Relaxed structures: P63/mmc Hf(0001) on P63/mmc Sc2O2S(0001)

4 cells of Hf(0001) on 3 of Sc2O2S(0001), with [2-1-10] along [1-100]; the film is strained by −4.0% and −4.0% in the plane and +1.6% along its normal. The learned potential PET-MAD placed the film on the substrate, for up to three pairs of terminations. DFT then relaxed up to 6 Å on each side of the interface, with the rest of the substrate held and the rest of the film rigid, and the same atoms of each slab alone.

The strained slab of P63/mmc Hf(0001) alone (Hf20), relaxed in r2SCAN+rVV10:
20
Lattice="0 6.1096 0 -5.2911 -3.0548 0 0 0 24" pbc="T T F"
Hf -4.408 -2.537 6.928
Hf -1.763 -1.01 6.928
Hf -4.408 0.517 6.929
Hf -1.762 2.045 6.929
Hf -2.648 3.566 9.35
Hf -0.003 5.094 9.35
Hf -2.648 0.511 9.351
Hf -0.003 2.039 9.351
Hf -4.41 -2.539 12
Hf -1.764 -1.011 12
Hf -4.41 0.516 12
Hf -1.764 2.044 12
Hf -2.649 0.51 14.595
Hf -0.003 2.037 14.595
Hf -2.649 3.565 14.595
Hf -0.003 5.092 14.595
Hf -4.419 0.498 17.073
Hf -1.773 2.026 17.073
Hf -4.419 3.553 17.073
Hf -1.773 5.08 17.073
